Relaxed surfaces of InGa7As8 (F-43m)

Miller indices refer to the conventional cell with roughly a = 11.6 Å. A slab's termination, or an adsorbate's site, needn't be the most stable one. Unless it was free, the lattice is the bulk crystal's, which may come from another functional.

A (110) slab (24 As, 21 Ga and 3 In atoms), relaxed in r2SCAN with the first 16 atoms held:
48
Lattice="8.0949 0 0 0 11.448 0 0 0 24.5371" pbc="T T F"
As 4.047 4.237 11.217
Ga 2.024 2.862 11.295
Ga 6.071 2.862 11.295
As 0 4.293 11.296
Ga 2.023 8.586 11.297
Ga 6.072 8.586 11.297
As 4.047 10.017 11.296
As 0 9.961 11.374
Ga 0 -0.001 13.32
Ga 4.047 0 13.32
As 2.024 1.431 13.32
As 6.071 1.431 13.32
Ga 0 5.725 13.32
In 4.047 5.724 13.32
As 1.945 7.21 13.32
As 6.15 7.21 13.32
As 0 9.954 6.859
As 4.047 4.521 7.019
As 0 4.463 7.088
As 4.047 10.138 7.096
Ga 2.055 3.313 7.715
Ga 6.04 3.313 7.715
Ga 2.027 8.904 7.691
Ga 6.068 8.904 7.691
In 0 11.36 9.12
Ga 0 5.686 9.239
Ga 4.047 5.689 9.204
Ga 4.047 11.411 9.224
As 2.098 1.455 9.266
As 5.997 1.455 9.266
As 2.023 7.107 9.32
As 6.072 7.107 9.32
As 0 4.235 15.314
As 0 9.961 15.289
As 4.047 9.995 15.325
Ga 2.02 2.793 15.424
Ga 6.075 2.793 15.424
As 4.047 4.182 15.43
Ga 2.015 8.565 15.385
Ga 6.079 8.565 15.385
Ga 4.047 0.4 16.903
Ga 0 6.11 16.85
Ga 4.047 6.102 16.884
In 0 0.38 17.063
As 2.021 7.296 17.507
As 6.074 7.296 17.507
As 2.145 1.677 17.634
As 5.95 1.677 17.634

A (100) slab (16 As, 14 Ga and 2 In atoms), relaxed in r2SCAN:
32
Lattice="8.0949 0 0 0 8.0949 0 0 0 25.788" pbc="T T F"
As 2.17 0.223 8.32
Ga 6 2.062 8.329
Ga 2.095 6.033 8.329
As 5.925 7.872 8.32
As 2.013 3.76 8.588
As 6.082 4.335 8.588
In 0 0 9.895
Ga 4.047 0 9.985
Ga 0 4.047 10.095
Ga 4.047 4.047 10.073
As 4.045 2.001 11.466
As 0.003 2.058 11.521
As 8.092 6.037 11.521
As 4.05 6.094 11.466
Ga 2.037 2.011 12.897
Ga 6.059 2.011 12.891
Ga 2.036 6.084 12.891
Ga 6.058 6.084 12.897
As 6.048 0.002 14.322
As 6.105 4.045 14.267
As 1.99 4.05 14.267
As 2.047 8.093 14.322
Ga 0 0 15.715
Ga 0 4.047 15.693
Ga 4.047 0 15.803
In 4.047 4.047 15.893
As 7.808 2.035 17.2
As 0.287 6.06 17.2
As 4.271 1.878 17.468
Ga 1.986 1.953 17.459
Ga 6.109 6.142 17.459
As 3.824 6.217 17.468

A (331) slab (32 As, 28 Ga and 4 In atoms), relaxed in r2SCAN with the first 32 atoms held:
64
Lattice="8.0949 0 0 4.0475 17.6425 0 0 0 23.8734" pbc="T T F"
As 1.945 7.947 9.796
As 6.15 7.947 9.796
As 8.095 16.714 9.809
As 4.047 16.678 9.898
In 4.047 6.5 10.137
Ga 8.095 6.501 10.137
Ga 6.071 15.321 10.138
Ga 10.119 15.321 10.138
As 2.024 2.321 11.122
As 6.071 2.321 11.122
As 4.047 11.143 11.122
As 8.095 11.071 11.059
Ga 6.072 9.75 11.45
Ga 10.118 9.75 11.45
Ga 4.047 0.929 11.451
Ga 8.095 0.928 11.451
As 8.095 5.571 12.435
As 5.993 14.447 12.423
As 10.197 14.447 12.423
As 4.047 5.535 12.525
Ga 2.024 4.179 12.764
Ga 6.071 4.179 12.764
Ga 4.047 13.001 12.764
In 8.095 13 12.764
As 4.047 0 13.749
As 2.024 8.821 13.749
As 6.071 8.821 13.749
As 4.047 17.57 13.685
Ga 4.047 7.428 14.077
Ga 8.095 7.428 14.077
Ga 6.071 16.25 14.076
Ga 10.119 16.25 14.076
As 2.146 1.693 6.944
As 5.949 1.693 6.944
As 8.095 10.525 7.001
As 4.047 10.487 7.089
In 8.095 0.561 7.786
Ga 4.047 0.611 7.915
Ga 6.102 9.53 7.925
Ga 10.087 9.53 7.925
As 4.047 4.739 8.25
As 8.095 4.781 8.41
As 6.069 13.655 8.386
As 10.121 13.655 8.386
Ga 2.043 3.39 8.781
Ga 6.052 3.39 8.781
Ga 4.047 12.302 8.816
Ga 8.095 12.296 8.785
Ga 4.047 2.12 14.922
Ga 6.068 10.822 15.017
Ga 10.121 10.822 15.017
As 1.988 3.294 15.155
As 6.107 3.294 15.155
As 4.047 12.137 15.198
As 8.095 12.046 15.432
In 8.095 1.583 15.735
Ga 2.066 5.502 16.163
Ga 6.029 5.502 16.163
Ga 4.047 14.36 16.216
Ga 8.095 14.351 16.24
As 4.047 6.845 16.518
As 8.095 6.751 16.486
As 6.069 15.625 16.516
As 10.121 15.625 16.516

A (311) slab (24 As, 21 Ga and 3 In atoms), relaxed in r2SCAN with the first 16 atoms held:
48
Lattice="8.0949 0 0 -4.0475 13.4239 0 0 0 23.4177" pbc="T T F"
Ga 2.024 3.05 10.622
Ga 6.071 3.05 10.622
Ga 0 9.763 10.622
Ga 4.047 9.763 10.623
As 2.102 0.634 11.003
As 5.993 0.634 11.003
As 0 7.322 11.053
As 4.047 7.369 11.137
In 0 0 12.348
Ga 4.047 0 12.347
Ga -2.024 6.712 12.348
Ga 2.024 6.712 12.348
As 2.024 4.271 12.779
As 6.071 4.271 12.779
As 4.047 10.889 12.796
As 0 10.983 12.779
As -1.916 6.606 7.288
As 1.88 6.643 7.28
As -0.015 13.135 7.378
As 4.007 13.248 7.438
Ga 2.764 8.799 7.739
Ga 5.277 8.76 7.702
Ga 3.233 1.911 7.756
Ga 0.735 2.032 7.831
In 4.019 6.084 8.718
Ga -0.009 6.279 8.77
Ga -2.05 12.761 8.781
Ga 1.99 12.908 8.781
As 4.065 3.562 9.353
As -0.018 3.768 9.37
As -2.017 10.366 9.381
As 2.013 10.444 9.387
Ga 4.006 3.854 14.098
Ga -1.968 10.441 14.14
Ga 1.97 10.546 14.112
Ga 0.082 3.728 14.175
As 4.036 1.397 14.442
As 1.984 8.104 14.45
As -2.124 7.907 14.586
As -0.013 1.216 14.763
Ga 3.865 6.956 15.342
Ga 2.147 0.217 15.389
Ga 5.924 0.234 15.394
In 0.031 6.837 15.571
As 3.398 4.82 16.331
As -1.27 11.519 16.323
As 1.268 11.535 16.327
As 0.89 4.579 16.446
